Relaxed structures from a DFT study of SiCl4 adsorbed on Co/Si-terminated CoSi2(110)

They can include metastable forms and reference structures, such as a clean host or a free molecule. Learned potentials proposed many of the starting structures, and made any amorphous part.

A slab (Cl4Co30Si61), relaxed in rev-vdW-DF2 with the first 54 atoms held:
95
Lattice="11.3475 0 0 -3.7825 10.6985 0 0 0 27.5" pbc="T T F"
Co 0 0 6
Si 6.935 0.446 6
Si 9.456 1.337 6
Co 5.043 1.783 6
Si 0.63 2.229 6
Si 3.152 3.12 6
Co -1.261 3.566 6
Si 5.674 4.012 6
Si 8.195 4.904 6
Co 3.783 5.349 6
Si -0.63 5.795 6
Si 1.891 6.687 6
Co -2.522 7.132 6
Si 4.413 7.578 6
Si 6.935 8.47 6
Co 2.522 8.915 6
Si -1.891 9.361 6
Si 0.63 10.253 6
Si 1.261 0.446 7.891
Co 8.195 0.892 7.891
Si 3.783 1.337 7.891
Si 6.304 2.229 7.891
Co 1.891 2.675 7.891
Si 8.826 3.12 7.891
Si 0 4.012 7.891
Co 6.935 4.458 7.891
Si 2.522 4.904 7.891
Si 5.043 5.795 7.891
Co 0.63 6.241 7.891
Si 7.565 6.687 7.891
Si -1.261 7.578 7.891
Co 5.674 8.024 7.891
Si 1.261 8.47 7.891
Si 3.782 9.361 7.891
Co -0.63 9.807 7.891
Si 6.304 10.253 7.891
Co 0 0 9.783
Si 6.935 0.446 9.783
Si 9.456 1.337 9.783
Co 5.043 1.783 9.783
Si 0.63 2.229 9.783
Si 3.152 3.12 9.783
Co -1.261 3.566 9.783
Si 5.674 4.012 9.783
Si 8.195 4.904 9.783
Co 3.783 5.349 9.783
Si -0.63 5.795 9.783
Si 1.891 6.687 9.783
Co -2.522 7.132 9.783
Si 4.413 7.578 9.783
Si 6.935 8.47 9.783
Co 2.522 8.915 9.783
Si -1.891 9.361 9.783
Si 0.63 10.253 9.783
Co 1.891 2.676 11.611
Co 0.635 6.248 11.605
Co -0.622 9.803 11.606
Si 1.268 0.444 11.689
Co 8.189 0.887 11.688
Si 3.782 1.337 11.692
Si 6.286 2.23 11.69
Si 8.838 3.124 11.689
Si 0 4.019 11.69
Co 6.934 4.459 11.68
Si 2.523 4.905 11.694
Si 5.028 5.788 11.692
Si 7.578 6.691 11.689
Si -1.259 7.578 11.694
Co 5.666 8.026 11.686
Si 1.277 8.474 11.728
Si 3.755 9.352 11.716
Si 6.317 10.258 11.688
Si 6.86 0.434 13.483
Si 9.54 1.365 13.49
Si 5.612 3.993 13.505
Si 8.258 4.925 13.501
Si 4.354 7.548 13.494
Si 7.014 8.493 13.488
Co 0.029 0.006 13.555
Co 5.017 1.776 13.567
Si 0.692 2.254 13.562
Si 3.088 3.099 13.555
Co -1.239 3.579 13.558
Co 3.76 5.343 13.571
Si -0.559 5.822 13.57
Si 1.815 6.637 13.561
Co -2.497 7.139 13.562
Co 2.501 8.909 13.638
Si -1.819 9.386 13.573
Si 0.541 10.243 13.562
Cl 2.244 8.812 16.429
Cl 7.789 0.883 17.023
Cl 5.52 8.615 17.02
Si 3.813 9.612 17.494
Cl 3.408 9.409 19.476

A slab (Cl4Co30Si61), relaxed in rev-vdW-DF2 with the first 54 atoms held:
95
Lattice="11.3475 0 0 -3.7825 10.6985 0 0 0 27.5" pbc="T T F"
Co 0 0 6
Si 6.935 0.446 6
Si 9.456 1.337 6
Co 5.043 1.783 6
Si 0.63 2.229 6
Si 3.152 3.12 6
Co -1.261 3.566 6
Si 5.674 4.012 6
Si 8.195 4.904 6
Co 3.783 5.349 6
Si -0.63 5.795 6
Si 1.891 6.687 6
Co -2.522 7.132 6
Si 4.413 7.578 6
Si 6.935 8.47 6
Co 2.522 8.915 6
Si -1.891 9.361 6
Si 0.63 10.253 6
Si 1.261 0.446 7.891
Co 8.195 0.892 7.891
Si 3.783 1.337 7.891
Si 6.304 2.229 7.891
Co 1.891 2.675 7.891
Si 8.826 3.12 7.891
Si 0 4.012 7.891
Co 6.935 4.458 7.891
Si 2.522 4.904 7.891
Si 5.043 5.795 7.891
Co 0.63 6.241 7.891
Si 7.565 6.687 7.891
Si -1.261 7.578 7.891
Co 5.674 8.024 7.891
Si 1.261 8.47 7.891
Si 3.782 9.361 7.891
Co -0.63 9.807 7.891
Si 6.304 10.253 7.891
Co 0 0 9.783
Si 6.935 0.446 9.783
Si 9.456 1.337 9.783
Co 5.043 1.783 9.783
Si 0.63 2.229 9.783
Si 3.152 3.12 9.783
Co -1.261 3.566 9.783
Si 5.674 4.012 9.783
Si 8.195 4.904 9.783
Co 3.783 5.349 9.783
Si -0.63 5.795 9.783
Si 1.891 6.687 9.783
Co -2.522 7.132 9.783
Si 4.413 7.578 9.783
Si 6.935 8.47 9.783
Co 2.522 8.915 9.783
Si -1.891 9.361 9.783
Si 0.63 10.253 9.783
Co 8.192 0.89 11.611
Co 6.93 4.457 11.61
Co 5.671 8.023 11.604
Si 1.247 0.446 11.693
Si 3.798 1.344 11.697
Si 6.299 2.227 11.698
Co 1.896 2.677 11.667
Si 8.823 3.119 11.691
Si -0.011 4 11.689
Si 2.548 4.903 11.707
Si 5.035 5.793 11.714
Co 0.635 6.239 11.693
Si 7.561 6.686 11.692
Si -1.275 7.578 11.688
Si 1.276 8.48 11.695
Si 3.778 9.361 11.7
Co -0.628 9.809 11.679
Si 6.305 10.251 11.694
Si 0.588 2.217 13.515
Si 3.187 3.126 13.518
Si -0.727 5.764 13.478
Si 1.967 6.715 13.472
Si -1.953 9.341 13.503
Si 0.688 10.271 13.508
Si 6.997 0.477 13.563
Si 9.391 1.309 13.562
Co 5.059 1.792 13.575
Co 10.065 3.55 13.559
Si 5.75 4.027 13.558
Si 8.13 4.876 13.572
Co 3.805 5.356 13.609
Co 8.797 7.128 13.558
Si 4.495 7.615 13.554
Si 6.865 8.451 13.569
Co 2.545 8.921 13.581
Co 7.545 10.696 13.563
Cl 3.992 5.456 16.652
Cl 0.721 5.978 16.976
Cl 2.818 8.566 16.954
Si 2.565 6.629 17.538
Cl 2.76 6.495 19.557

A slab (Cl4Co30Si61), relaxed in rev-vdW-DF2 with the first 54 atoms held:
95
Lattice="11.3475 0 0 -3.7825 10.6985 0 0 0 27.5" pbc="T T F"
Co 0 0 6
Si 6.935 0.446 6
Si 9.456 1.337 6
Co 5.043 1.783 6
Si 0.63 2.229 6
Si 3.152 3.12 6
Co -1.261 3.566 6
Si 5.674 4.012 6
Si 8.195 4.904 6
Co 3.783 5.349 6
Si -0.63 5.795 6
Si 1.891 6.687 6
Co -2.522 7.132 6
Si 4.413 7.578 6
Si 6.935 8.47 6
Co 2.522 8.915 6
Si -1.891 9.361 6
Si 0.63 10.253 6
Si 1.261 0.446 7.891
Co 8.195 0.892 7.891
Si 3.783 1.337 7.891
Si 6.304 2.229 7.891
Co 1.891 2.675 7.891
Si 8.826 3.12 7.891
Si 0 4.012 7.891
Co 6.935 4.458 7.891
Si 2.522 4.904 7.891
Si 5.043 5.795 7.891
Co 0.63 6.241 7.891
Si 7.565 6.687 7.891
Si -1.261 7.578 7.891
Co 5.674 8.024 7.891
Si 1.261 8.47 7.891
Si 3.782 9.361 7.891
Co -0.63 9.807 7.891
Si 6.304 10.253 7.891
Co 0 0 9.783
Si 6.935 0.446 9.783
Si 9.456 1.337 9.783
Co 5.043 1.783 9.783
Si 0.63 2.229 9.783
Si 3.152 3.12 9.783
Co -1.261 3.566 9.783
Si 5.674 4.012 9.783
Si 8.195 4.904 9.783
Co 3.783 5.349 9.783
Si -0.63 5.795 9.783
Si 1.891 6.687 9.783
Co -2.522 7.132 9.783
Si 4.413 7.578 9.783
Si 6.935 8.47 9.783
Co 2.522 8.915 9.783
Si -1.891 9.361 9.783
Si 0.63 10.253 9.783
Co 8.204 0.887 11.608
Co 6.936 4.458 11.615
Co 5.678 8.032 11.608
Si 1.231 0.435 11.723
Si 3.796 1.342 11.691
Si 6.309 2.225 11.691
Co 1.886 2.667 11.668
Si 8.828 3.119 11.693
Si -0.015 4.007 11.691
Si 2.536 4.901 11.688
Si 5.044 5.802 11.691
Co 0.63 6.241 11.685
Si 7.567 6.688 11.694
Si -1.277 7.576 11.693
Si 1.27 8.479 11.689
Si 3.782 9.362 11.695
Co -0.64 9.81 11.671
Si 6.324 10.26 11.734
Si 0.592 2.228 13.498
Si 3.205 3.138 13.507
Si -0.703 5.771 13.497
Si 1.966 6.712 13.492
Si -1.921 9.34 13.512
Si 0.683 10.265 13.504
Si 7.001 0.474 13.572
Si 9.369 1.325 13.559
Co 5.065 1.787 13.557
Co 10.068 3.551 13.567
Si 5.731 4.03 13.556
Si 8.14 4.883 13.557
Co 3.805 5.354 13.558
Co 8.804 7.133 13.571
Si 4.478 7.604 13.572
Si 6.863 8.425 13.555
Co 2.541 8.927 13.561
Co 7.551 10.697 13.65
Cl 7.296 10.509 16.399
Cl 2.854 0.864 16.897
Cl 0.314 2.998 17.191
Si 0.926 1.084 17.496
Cl 0.737 0.594 19.46

A slab (Cl4Co30Si61), relaxed in rev-vdW-DF2 with the first 54 atoms held:
95
Lattice="11.3475 0 0 -3.7825 10.6985 0 0 0 27.5" pbc="T T F"
Co 0 0 6
Si 6.935 0.446 6
Si 9.456 1.337 6
Co 5.043 1.783 6
Si 0.63 2.229 6
Si 3.152 3.12 6
Co -1.261 3.566 6
Si 5.674 4.012 6
Si 8.195 4.904 6
Co 3.783 5.349 6
Si -0.63 5.795 6
Si 1.891 6.687 6
Co -2.522 7.132 6
Si 4.413 7.578 6
Si 6.935 8.47 6
Co 2.522 8.915 6
Si -1.891 9.361 6
Si 0.63 10.253 6
Si 1.261 0.446 7.891
Co 8.195 0.892 7.891
Si 3.783 1.337 7.891
Si 6.304 2.229 7.891
Co 1.891 2.675 7.891
Si 8.826 3.12 7.891
Si 0 4.012 7.891
Co 6.935 4.458 7.891
Si 2.522 4.904 7.891
Si 5.043 5.795 7.891
Co 0.63 6.241 7.891
Si 7.565 6.687 7.891
Si -1.261 7.578 7.891
Co 5.674 8.024 7.891
Si 1.261 8.47 7.891
Si 3.782 9.361 7.891
Co -0.63 9.807 7.891
Si 6.304 10.253 7.891
Co 0 0 9.783
Si 6.935 0.446 9.783
Si 9.456 1.337 9.783
Co 5.043 1.783 9.783
Si 0.63 2.229 9.783
Si 3.152 3.12 9.783
Co -1.261 3.566 9.783
Si 5.674 4.012 9.783
Si 8.195 4.904 9.783
Co 3.783 5.349 9.783
Si -0.63 5.795 9.783
Si 1.891 6.687 9.783
Co -2.522 7.132 9.783
Si 4.413 7.578 9.783
Si 6.935 8.47 9.783
Co 2.522 8.915 9.783
Si -1.891 9.361 9.783
Si 0.63 10.253 9.783
Co 1.888 2.674 11.612
Co 0.625 6.241 11.608
Co -0.634 9.802 11.605
Si 1.258 0.445 11.697
Co 8.196 0.893 11.684
Si 3.783 1.334 11.693
Si 6.289 2.234 11.692
Si 8.841 3.129 11.696
Si -0.006 4.011 11.697
Co 6.942 4.463 11.658
Si 2.52 4.904 11.691
Si 5.033 5.781 11.69
Si 7.598 6.686 11.719
Si -1.274 7.573 11.725
Co 5.682 8.019 11.689
Si 1.258 8.468 11.692
Si 3.771 9.358 11.687
Si 6.319 10.26 11.692
Si 6.862 0.422 13.496
Si 9.524 1.359 13.502
Si 5.647 4.005 13.525
Si 8.212 4.896 13.526
Si 4.325 7.55 13.483
Si 7.002 8.496 13.482
Co 0.024 0.004 13.575
Co 5.022 1.785 13.561
Si 0.688 2.259 13.561
Si 3.087 3.095 13.558
Co -1.248 3.579 13.574
Co 3.765 5.333 13.559
Si -0.547 5.806 13.552
Si 1.828 6.655 13.573
Co -2.499 7.134 13.634
Co 2.495 8.908 13.557
Si -1.811 9.402 13.555
Si 0.562 10.235 13.571
Cl -2.194 7.107 16.485
Cl 5.873 7.353 16.989
Cl 7.78 10.087 17.093
Si 7.686 8.101 17.529
Cl 7.999 7.811 19.516

A slab (Cl4Co30Si61), relaxed in rev-vdW-DF2 with the first 54 atoms held:
95
Lattice="11.3475 0 0 -3.7825 10.6985 0 0 0 27.5" pbc="T T F"
Co 0 0 6
Si 6.935 0.446 6
Si 9.456 1.337 6
Co 5.043 1.783 6
Si 0.63 2.229 6
Si 3.152 3.12 6
Co -1.261 3.566 6
Si 5.674 4.012 6
Si 8.195 4.904 6
Co 3.783 5.349 6
Si -0.63 5.795 6
Si 1.891 6.687 6
Co -2.522 7.132 6
Si 4.413 7.578 6
Si 6.935 8.47 6
Co 2.522 8.915 6
Si -1.891 9.361 6
Si 0.63 10.253 6
Si 1.261 0.446 7.891
Co 8.195 0.892 7.891
Si 3.783 1.337 7.891
Si 6.304 2.229 7.891
Co 1.891 2.675 7.891
Si 8.826 3.12 7.891
Si 0 4.012 7.891
Co 6.935 4.458 7.891
Si 2.522 4.904 7.891
Si 5.043 5.795 7.891
Co 0.63 6.241 7.891
Si 7.565 6.687 7.891
Si -1.261 7.578 7.891
Co 5.674 8.024 7.891
Si 1.261 8.47 7.891
Si 3.782 9.361 7.891
Co -0.63 9.807 7.891
Si 6.304 10.253 7.891
Co 0 0 9.783
Si 6.935 0.446 9.783
Si 9.456 1.337 9.783
Co 5.043 1.783 9.783
Si 0.63 2.229 9.783
Si 3.152 3.12 9.783
Co -1.261 3.566 9.783
Si 5.674 4.012 9.783
Si 8.195 4.904 9.783
Co 3.783 5.349 9.783
Si -0.63 5.795 9.783
Si 1.891 6.687 9.783
Co -2.522 7.132 9.783
Si 4.413 7.578 9.783
Si 6.935 8.47 9.783
Co 2.522 8.915 9.783
Si -1.891 9.361 9.783
Si 0.63 10.253 9.783
Co 8.187 0.895 11.606
Co 6.93 4.45 11.605
Co 5.674 8.023 11.61
Si 1.247 0.442 11.687
Si 3.81 1.345 11.715
Si 6.288 2.225 11.728
Co 1.898 2.675 11.689
Si 8.823 3.12 11.694
Si -0.014 4.01 11.689
Si 2.536 4.913 11.691
Si 5.042 5.794 11.693
Co 0.63 6.242 11.679
Si 7.564 6.68 11.69
Si -1.274 7.574 11.688
Si 1.279 8.471 11.692
Si 3.781 9.362 11.694
Co -0.624 9.813 11.688
Si 6.297 10.254 11.688
Si 0.546 2.203 13.488
Si 3.218 3.154 13.484
Si -0.692 5.774 13.501
Si 1.952 6.705 13.506
Si -1.976 9.332 13.486
Si 0.702 10.262 13.49
Si 7.023 0.457 13.561
Si 9.383 1.313 13.573
Co 5.063 1.791 13.637
Co 10.061 3.561 13.562
Si 5.75 4.064 13.562
Si 8.123 4.876 13.569
Co 3.806 5.358 13.568
Co 8.804 7.119 13.558
Si 4.477 7.602 13.555
Si 6.871 8.443 13.563
Co 2.546 8.922 13.57
Co 7.535 10.691 13.554
Cl 5.301 1.876 16.432
Cl 2.135 2.762 17.003
Cl -0.793 10.242 17.013
Si 3.591 1.427 17.486
Cl 4.015 1.549 19.471
